Relaxed structures from a DFT study of SiH3SiH2 adsorbed on Si-terminated CoSi2(111) precovered with 6.3 CH2CHCH2 per nm²

They can include metastable forms and reference structures, such as a clean host or a free molecule. Learned potentials proposed many of the starting structures, and made any amorphous part.

A slab (C21Co36H40Si74), relaxed in rev-vdW-DF2 with the first 54 atoms held:
171
Lattice="11.3475 0 0 -5.6737 9.8272 0 0 0 30" pbc="T T F"
Si 0 2.184 6
Si 3.783 2.184 6
Si 7.565 2.184 6
Si -1.891 5.46 6
Si 1.891 5.46 6
Si 5.674 5.46 6
Si -3.782 8.735 6
Si 0 8.735 6
Si 3.783 8.735 6
Co 1.891 1.092 6.772
Co 5.674 1.092 6.772
Co 9.456 1.092 6.772
Co 0 4.368 6.772
Co 3.783 4.368 6.772
Co 7.565 4.368 6.772
Co -1.891 7.643 6.772
Co 1.891 7.643 6.772
Co 5.674 7.643 6.772
Si 0 0 7.544
Si 3.783 0 7.544
Si 7.565 0 7.544
Si -1.891 3.276 7.544
Si 1.891 3.276 7.544
Si 5.674 3.276 7.544
Si -3.783 6.552 7.544
Si 0 6.552 7.544
Si 3.783 6.552 7.544
Si 1.891 1.092 9.088
Si 5.674 1.092 9.088
Si 9.456 1.092 9.088
Si 0 4.368 9.088
Si 3.783 4.368 9.088
Si 7.565 4.368 9.088
Si -1.891 7.643 9.088
Si 1.891 7.643 9.088
Si 5.674 7.643 9.088
Co 0 0 9.861
Co 3.783 0 9.861
Co 7.565 0 9.861
Co -1.891 3.276 9.861
Co 1.891 3.276 9.861
Co 5.674 3.276 9.861
Co -3.783 6.552 9.861
Co 0 6.552 9.861
Co 3.783 6.552 9.861
Si 0 2.184 10.633
Si 3.783 2.184 10.633
Si 7.565 2.184 10.633
Si -1.891 5.46 10.633
Si 1.891 5.46 10.633
Si 5.674 5.46 10.633
Si -3.782 8.735 10.633
Si 0 8.735 10.633
Si 3.783 8.735 10.633
Si 1.883 3.261 12.141
Si 5.67 3.254 12.13
Si 9.461 3.264 12.137
Si -0.009 6.526 12.145
Si 3.782 6.54 12.14
Si 7.568 6.522 12.142
Si -1.904 9.793 12.133
Si 1.89 9.805 12.132
Si 5.668 9.814 12.142
Co 3.76 2.146 12.998
Co -0.011 2.186 13.049
Co 7.553 2.161 13.006
Co 1.873 5.442 13.03
Co 5.654 5.426 13.016
Co -3.812 8.692 13.012
Co -0.026 8.708 13.005
Co 3.763 8.718 13.025
Co -1.891 5.43 13.055
Si 1.883 1.056 13.53
Si 5.673 1.07 13.517
Si 9.459 1.078 13.541
Si 3.775 4.346 13.529
Si 7.56 4.358 13.537
Si 1.881 7.638 13.546
Si 0.018 4.375 13.614
Si -1.902 7.629 13.567
Si 5.657 7.619 13.562
Si 4.548 2.552 15.232
Si 0.776 2.592 15.273
Si 8.304 2.6 15.25
Si 6.391 5.838 15.316
Si -1.126 5.877 15.324
Si 2.639 5.891 15.296
Si -3.094 9.086 15.329
Si 0.713 9.163 15.276
Si 4.504 9.15 15.324
Co 2.67 1.453 15.574
Co 6.453 1.52 15.575
Co 10.23 1.54 15.604
Co 4.504 4.749 15.602
Co 8.329 4.789 15.605
Co 6.377 8.017 15.639
Co -1.158 8.075 15.639
Co 2.615 8.077 15.613
Co 0.8 4.8 15.829
Si 2.733 3.587 16.547
Si 0.743 0.42 16.622
Si 8.312 0.461 16.599
Si -1.22 3.648 16.583
Si 6.42 3.681 16.608
Si 4.534 0.431 16.654
Si -3.026 6.925 16.679
Si 4.507 6.956 16.678
Si 0.724 7.082 16.689
C 0.911 4.416 17.904
H 1.585 2.375 18.334
C 1.962 3.399 18.259
C -0.537 4.203 18.271
H 1.298 5.363 18.293
H -1.01 5.188 18.429
H 6.48 5.188 18.406
C 0.744 0.107 18.516
C 8.559 0.356 18.478
C 4.937 0.696 18.518
H 5.378 1.708 18.468
C 6.393 4.088 18.474
H 3.914 9.792 18.548
H 3.668 5.722 18.583
C 3.991 6.78 18.561
C -3.26 7.132 18.578
H 7.004 7.332 18.631
H 3.082 7.396 18.619
H 5.818 9.007 18.584
H 5.785 0.037 18.744
H 4.287 3.537 18.789
H -2.791 8.101 18.814
H -3.912 9.625 18.788
H 8.852 2.49 18.942
H 7.316 3.735 18.945
H 2.243 9.384 18.86
Si 0.428 7.276 19.119
H -0.58 1.73 19.196
H -0.697 3.601 19.175
H 2.483 3.645 19.194
C 8.418 1.564 19.332
C 5.213 3.751 19.322
H -0.948 7.791 19.272
H -2.71 5.121 19.398
C 0.213 1.065 19.528
H 3.061 1.313 19.505
C 3.958 0.702 19.637
H 1.262 8.4 19.639
C -2.916 6.156 19.667
C 4.842 7.034 19.758
H 5.709 6.386 19.903
C 7.854 1.58 20.544
C 5.196 3.744 20.657
C 4.565 7.922 20.722
H 3.7 8.587 20.678
C 4.153 0.121 20.828
C 0.579 1.11 20.813
H 2.29 5.389 20.933
Si 0.867 5.85 20.947
H 7.411 0.684 20.986
C -2.901 6.481 20.965
H -0.629 9.358 21.047
H 7.814 2.491 21.142
H -0.011 4.65 21.085
H 1.346 0.447 21.216
H 4.282 3.517 21.21
H 6.084 3.975 21.249
H -3.103 7.502 21.303
H 0.104 1.806 21.508
H 3.434 0.238 21.64
H 5.209 8.014 21.598
H -2.674 5.738 21.732
H 0.675 6.705 22.163

A slab (C21Co36H40Si74), relaxed in rev-vdW-DF2 with the first 54 atoms held:
171
Lattice="11.3475 0 0 -5.6737 9.8272 0 0 0 30" pbc="T T F"
Si 0 2.184 6
Si 3.783 2.184 6
Si 7.565 2.184 6
Si -1.891 5.46 6
Si 1.891 5.46 6
Si 5.674 5.46 6
Si -3.782 8.735 6
Si 0 8.735 6
Si 3.783 8.735 6
Co 1.891 1.092 6.772
Co 5.674 1.092 6.772
Co 9.456 1.092 6.772
Co 0 4.368 6.772
Co 3.783 4.368 6.772
Co 7.565 4.368 6.772
Co -1.891 7.643 6.772
Co 1.891 7.643 6.772
Co 5.674 7.643 6.772
Si 0 0 7.544
Si 3.783 0 7.544
Si 7.565 0 7.544
Si -1.891 3.276 7.544
Si 1.891 3.276 7.544
Si 5.674 3.276 7.544
Si -3.783 6.552 7.544
Si 0 6.552 7.544
Si 3.783 6.552 7.544
Si 1.891 1.092 9.088
Si 5.674 1.092 9.088
Si 9.456 1.092 9.088
Si 0 4.368 9.088
Si 3.783 4.368 9.088
Si 7.565 4.368 9.088
Si -1.891 7.643 9.088
Si 1.891 7.643 9.088
Si 5.674 7.643 9.088
Co 0 0 9.861
Co 3.783 0 9.861
Co 7.565 0 9.861
Co -1.891 3.276 9.861
Co 1.891 3.276 9.861
Co 5.674 3.276 9.861
Co -3.783 6.552 9.861
Co 0 6.552 9.861
Co 3.783 6.552 9.861
Si 0 2.184 10.633
Si 3.783 2.184 10.633
Si 7.565 2.184 10.633
Si -1.891 5.46 10.633
Si 1.891 5.46 10.633
Si 5.674 5.46 10.633
Si -3.782 8.735 10.633
Si 0 8.735 10.633
Si 3.783 8.735 10.633
Si 1.898 3.251 12.132
Si 5.673 3.254 12.142
Si 9.444 3.255 12.14
Si -0.005 6.548 12.135
Si 3.79 6.531 12.139
Si 7.557 6.527 12.143
Si -1.898 9.804 12.141
Si 1.887 9.812 12.139
Si 5.674 9.796 12.137
Co -0.009 2.152 13.002
Co 3.765 2.153 13.023
Co 7.547 2.164 13.027
Co -1.913 5.443 13.012
Co 1.884 5.446 12.997
Co 5.67 5.424 13.039
Co -3.804 8.7 13.026
Co -0.021 8.719 13.025
Co 3.767 8.712 13.021
Si 9.454 1.079 13.538
Si 3.781 4.349 13.545
Si -0.007 4.359 13.478
Si 1.879 7.64 13.544
Si 1.894 1.057 13.558
Si 5.674 1.08 13.559
Si 7.574 4.354 13.59
Si -1.898 7.64 13.565
Si 5.668 7.616 13.563
Si 0.758 2.623 15.204
Si 4.512 2.558 15.303
Si 8.324 2.582 15.307
Si 6.418 5.816 15.348
Si -1.158 5.891 15.275
Si 2.658 5.912 15.257
Si -3.08 9.119 15.344
Si 4.535 9.141 15.291
Si 0.726 9.163 15.326
Co 0.771 4.84 15.494
Co 2.617 1.496 15.65
Co 6.439 1.531 15.63
Co 10.252 1.518 15.591
Co 4.511 4.76 15.63
Co 6.411 8.007 15.634
Co -1.147 8.068 15.647
Co 2.638 8.088 15.604
Co 8.354 4.754 15.693
Si -1.027 3.683 16.538
Si 2.594 3.712 16.502
Si 8.365 0.435 16.593
Si 0.766 6.956 16.643
Si 0.722 0.443 16.672
Si 4.495 0.404 16.653
Si 6.386 3.685 16.706
Si -3.015 6.923 16.683
Si 4.527 6.991 16.656
H 4.892 1.882 18.384
C -0.372 3.772 18.449
H 5.647 8.852 18.425
C 8.461 0.339 18.479
C 4.793 0.788 18.507
C 2.164 3.912 18.469
H 6.034 5.229 18.54
H 3.996 5.647 18.549
C 4.054 6.747 18.541
C -5.036 9.73 18.536
C 0.935 3.227 18.59
C 6.381 4.189 18.595
H -0.422 4.849 18.64
H 2.134 4.994 18.621
C -3.183 7.091 18.586
H 3.019 7.123 18.567
H 5.801 0.417 18.744
H 1.02 2.153 18.711
H 8.083 2.495 18.687
H 7.093 7.284 18.721
H -4.043 9.318 18.74
H 7.461 4.261 18.8
H -2.689 8.055 18.806
H 1.961 9.494 18.754
H 3.69 9.601 18.757
H -1.137 3.208 19.001
H 3.02 3.425 18.961
Si 0.489 7.15 19.053
H -0.864 7.729 19.195
C 8.333 1.602 19.263
H -2.139 5.242 19.286
H 1.349 8.268 19.548
H 2.868 0.971 19.562
H -0.716 1.285 19.61
C -2.737 6.093 19.614
C 3.881 0.569 19.654
C 0.165 0.657 19.729
C 5.746 3.469 19.734
C 4.762 7.17 19.783
H 6.12 2.464 19.921
H 5.784 6.806 19.924
C 8.467 1.714 20.59
C 4.843 3.941 20.605
H 4.426 4.946 20.562
C 4.257 0.031 20.822
C 4.203 7.837 20.8
H 3.173 8.197 20.761
C -3.035 6.191 20.915
C 0.682 0.556 20.959
Si 0.767 5.854 21.018
H -0.404 9.479 20.976
H 8.319 2.672 21.095
H 8.726 0.858 21.218
H -0.09 4.64 21.156
H 2.189 5.449 21.227
H -4.138 9.739 21.177
H -3.63 7.02 21.309
H 4.499 3.305 21.424
H -2.691 5.447 21.636
H 4.764 8.042 21.712
H -2.098 9.785 21.671
H 0.245 1.106 21.796
H 0.399 6.814 22.11

A slab (C21Co36H40Si74), relaxed in rev-vdW-DF2 with the first 54 atoms held:
171
Lattice="11.3475 0 0 -5.6737 9.8272 0 0 0 30" pbc="T T F"
Si 0 2.184 6
Si 3.783 2.184 6
Si 7.565 2.184 6
Si -1.891 5.46 6
Si 1.891 5.46 6
Si 5.674 5.46 6
Si -3.782 8.735 6
Si 0 8.735 6
Si 3.783 8.735 6
Co 1.891 1.092 6.772
Co 5.674 1.092 6.772
Co 9.456 1.092 6.772
Co 0 4.368 6.772
Co 3.783 4.368 6.772
Co 7.565 4.368 6.772
Co -1.891 7.643 6.772
Co 1.891 7.643 6.772
Co 5.674 7.643 6.772
Si 0 0 7.544
Si 3.783 0 7.544
Si 7.565 0 7.544
Si -1.891 3.276 7.544
Si 1.891 3.276 7.544
Si 5.674 3.276 7.544
Si -3.783 6.552 7.544
Si 0 6.552 7.544
Si 3.783 6.552 7.544
Si 1.891 1.092 9.088
Si 5.674 1.092 9.088
Si 9.456 1.092 9.088
Si 0 4.368 9.088
Si 3.783 4.368 9.088
Si 7.565 4.368 9.088
Si -1.891 7.643 9.088
Si 1.891 7.643 9.088
Si 5.674 7.643 9.088
Co 0 0 9.861
Co 3.783 0 9.861
Co 7.565 0 9.861
Co -1.891 3.276 9.861
Co 1.891 3.276 9.861
Co 5.674 3.276 9.861
Co -3.783 6.552 9.861
Co 0 6.552 9.861
Co 3.783 6.552 9.861
Si 0 2.184 10.633
Si 3.783 2.184 10.633
Si 7.565 2.184 10.633
Si -1.891 5.46 10.633
Si 1.891 5.46 10.633
Si 5.674 5.46 10.633
Si -3.782 8.735 10.633
Si 0 8.735 10.633
Si 3.783 8.735 10.633
Si 1.898 3.25 12.133
Si 5.675 3.252 12.142
Si 9.444 3.255 12.14
Si -0.009 6.548 12.135
Si 3.789 6.53 12.138
Si 7.556 6.527 12.143
Si -1.898 9.803 12.141
Si 1.886 9.811 12.139
Si 5.676 9.796 12.136
Co -0.005 2.151 13.004
Co 3.768 2.152 13.027
Co 7.55 2.162 13.028
Co -1.917 5.444 13.012
Co 1.878 5.446 12.995
Co 5.667 5.421 13.035
Co -3.803 8.7 13.025
Co -0.022 8.719 13.028
Co 3.766 8.709 13.018
Si 9.459 1.073 13.534
Si 3.776 4.349 13.539
Si -0.012 4.359 13.479
Si 1.877 7.64 13.543
Si 1.896 1.057 13.562
Si 5.675 1.079 13.562
Si 7.571 4.355 13.592
Si -1.897 7.641 13.569
Si 5.667 7.613 13.557
Si 0.76 2.62 15.209
Si 4.52 2.564 15.308
Si 8.335 2.573 15.287
Si -1.178 5.89 15.281
Si 2.64 5.914 15.258
Si -3.073 9.122 15.341
Si 4.536 9.133 15.288
Si 0.728 9.161 15.334
Si 6.404 5.811 15.351
Co 0.752 4.843 15.499
Co 6.448 1.526 15.631
Co 10.26 1.51 15.587
Co 4.49 4.768 15.615
Co 6.415 8.006 15.621
Co 2.639 8.086 15.599
Co 2.627 1.492 15.655
Co 8.333 4.742 15.709
Co -1.145 8.07 15.656
Si -1.047 3.684 16.529
Si 2.567 3.71 16.493
Si 8.375 0.449 16.587
Si 0.728 0.417 16.67
Si 4.511 0.422 16.686
Si 6.415 3.658 16.705
Si -3.017 6.945 16.663
Si 0.769 6.955 16.663
Si 4.525 6.985 16.663
H 4.706 4.138 18.355
H 6.073 5.229 18.405
H 5.69 8.794 18.433
C 8.446 0.267 18.466
H 5.121 1.79 18.521
C -0.487 3.754 18.466
C 2.075 3.827 18.456
C 5.795 4.165 18.5
H 3.65 5.807 18.533
C -5.015 9.689 18.536
C 4.853 0.719 18.557
H 0.872 2.109 18.587
C 0.814 3.19 18.555
C 4.013 6.845 18.553
C -3.224 6.958 18.568
H 3.122 7.484 18.607
H 2.009 9.313 18.618
H -0.581 4.814 18.724
H 2.098 4.896 18.688
H 7.038 7.13 18.663
H 3.717 9.61 18.747
H 5.788 0.189 18.788
H -4.012 9.3 18.75
H 7.466 2.173 18.931
H 2.882 3.253 18.932
H 8.408 4.795 18.86
H -1.263 3.146 18.956
H -2.747 7.858 18.985
Si 0.523 7.097 19.081
H -0.877 7.546 19.248
C 8.102 1.4 19.367
C -2.86 5.759 19.373
H 2.901 1.001 19.56
H 10.609 1.235 19.561
H 1.28 8.278 19.608
C 3.888 0.541 19.673
C 0.153 0.628 19.71
C 4.811 7.013 19.805
C 6.106 3.715 19.884
H 5.72 6.42 19.927
H 7.147 3.743 20.194
H 4.119 3.385 20.594
C 8.433 1.484 20.663
C -2.497 5.794 20.66
C 5.191 3.391 20.804
H 3.487 8.322 20.835
C -1.477 9.784 20.838
C 4.414 7.743 20.853
C 0.651 0.564 20.95
Si 1.006 5.774 20.991
H -0.49 9.351 21.012
H 0.317 4.456 21.111
H 2.474 5.546 21.135
H 9.048 0.727 21.151
H -2.277 4.88 21.217
H -2.403 6.739 21.202
H -4.164 9.765 21.194
H 8.087 2.308 21.289
H -2.183 9.744 21.669
H 0.191 1.121 21.769
H 5.482 3.115 21.819
H 4.998 7.773 21.773
H 0.563 6.644 22.129

A slab (C21Co36H35Si72), relaxed in rev-vdW-DF2 with the first 54 atoms held:
164
Lattice="11.3475 0 0 -5.6737 9.8272 0 0 0 30" pbc="T T F"
Si 0 2.184 6
Si 3.783 2.184 6
Si 7.565 2.184 6
Si -1.891 5.46 6
Si 1.891 5.46 6
Si 5.674 5.46 6
Si -3.782 8.735 6
Si 0 8.735 6
Si 3.783 8.735 6
Co 1.891 1.092 6.772
Co 5.674 1.092 6.772
Co 9.456 1.092 6.772
Co 0 4.368 6.772
Co 3.783 4.368 6.772
Co 7.565 4.368 6.772
Co -1.891 7.643 6.772
Co 1.891 7.643 6.772
Co 5.674 7.643 6.772
Si 0 0 7.544
Si 3.783 0 7.544
Si 7.565 0 7.544
Si -1.891 3.276 7.544
Si 1.891 3.276 7.544
Si 5.674 3.276 7.544
Si -3.783 6.552 7.544
Si 0 6.552 7.544
Si 3.783 6.552 7.544
Si 1.891 1.092 9.088
Si 5.674 1.092 9.088
Si 9.456 1.092 9.088
Si 0 4.368 9.088
Si 3.783 4.368 9.088
Si 7.565 4.368 9.088
Si -1.891 7.643 9.088
Si 1.891 7.643 9.088
Si 5.674 7.643 9.088
Co 0 0 9.861
Co 3.783 0 9.861
Co 7.565 0 9.861
Co -1.891 3.276 9.861
Co 1.891 3.276 9.861
Co 5.674 3.276 9.861
Co -3.783 6.552 9.861
Co 0 6.552 9.861
Co 3.783 6.552 9.861
Si 0 2.184 10.633
Si 3.783 2.184 10.633
Si 7.565 2.184 10.633
Si -1.891 5.46 10.633
Si 1.891 5.46 10.633
Si 5.674 5.46 10.633
Si -3.782 8.735 10.633
Si 0 8.735 10.633
Si 3.783 8.735 10.633
Si 1.879 3.247 12.139
Si 5.675 3.258 12.13
Si 9.457 3.253 12.141
Si -0.016 6.526 12.142
Si 3.789 6.544 12.133
Si 7.558 6.529 12.14
Si -1.911 9.798 12.136
Si 1.897 9.813 12.132
Si 5.673 9.816 12.148
Co 3.756 2.145 13.003
Co 7.552 2.157 13.018
Co -1.908 5.428 13.033
Co 1.87 5.436 13
Co 5.653 5.433 13.018
Co -3.803 8.701 13.034
Co -0.025 8.709 12.999
Co 3.771 8.726 13.023
Co -0.011 2.174 13.059
Si 5.667 1.082 13.508
Si 3.777 4.339 13.501
Si 7.552 4.351 13.541
Si 1.892 7.638 13.509
Si 1.885 1.064 13.569
Si 9.46 1.082 13.572
Si 0.008 4.359 13.576
Si -1.903 7.63 13.56
Si 5.661 7.628 13.566
Si -1.189 5.841 15.249
Si 2.662 5.862 15.214
Si 0.706 9.194 15.214
Si 0.744 2.594 15.31
Si 4.527 2.557 15.253
Si 8.285 2.589 15.29
Si 6.386 5.855 15.316
Si -3.079 9.102 15.344
Si 4.5 9.155 15.337
Co 2.655 1.477 15.637
Co 6.427 1.513 15.586
Co 4.512 4.754 15.568
Co 8.294 4.77 15.62
Co 6.385 8.033 15.643
Co 2.605 8.057 15.598
Co 10.197 1.534 15.669
Co -1.139 8.037 15.658
Co 0.774 4.83 15.754
Si 0.742 7.011 16.351
Si 2.696 3.647 16.545
Si 0.749 0.423 16.649
Si 4.522 0.4 16.645
Si 8.284 0.422 16.633
Si -1.208 3.681 16.615
Si 6.39 3.682 16.596
Si -3.035 6.917 16.664
Si 4.504 6.959 16.656
C 0.84 4.842 17.893
C 1.952 3.874 18.27
C -0.572 4.443 18.261
H 1.081 5.837 18.328
H -1.169 5.357 18.367
C 8.372 0.134 18.533
C 0.7 0.151 18.542
C 4.939 0.278 18.528
C 6.321 3.912 18.478
H 3.907 5.594 18.535
C 4.03 6.689 18.541
H 5.716 1.059 18.622
H 1.535 2.908 18.592
H 6.439 5 18.607
C -3.185 7.137 18.569
H 3.026 7.133 18.63
H -0.214 9.139 18.645
H 5.72 9.089 18.631
H 3.702 9.512 18.642
H 4.347 2.91 18.665
H -4.238 7.45 18.657
H -2.608 8.043 18.814
H 1.979 9.166 18.791
H 7.225 3.455 18.908
H -3.983 9.64 18.878
H -0.631 1.821 19.022
H 2.596 4.242 19.078
H 8.805 2.187 19.208
C 5.113 3.446 19.232
H -0.642 3.878 19.205
H -2.867 5.046 19.283
C 0.167 1.207 19.443
H 3.233 1.276 19.539
C 8.243 1.283 19.47
C 3.968 0.47 19.639
C -2.923 6.083 19.609
C 4.856 7.037 19.729
H 5.811 6.513 19.835
C 4.921 3.643 20.539
C 7.539 1.281 20.607
C 0.541 1.419 20.709
C 4.493 7.856 20.725
H 3.546 8.4 20.723
C -1.67 9.597 20.778
H 6.957 0.412 20.924
C -2.829 6.325 20.922
H -0.946 8.791 20.927
H 4.025 3.28 21.047
H 1.321 0.822 21.185
H 5.653 4.178 21.151
H 0.07 2.195 21.316
H 7.503 2.157 21.257
H -2.908 7.334 21.331
H -2.676 5.51 21.633
H 5.148 8.016 21.584
H -2.354 9.802 21.603
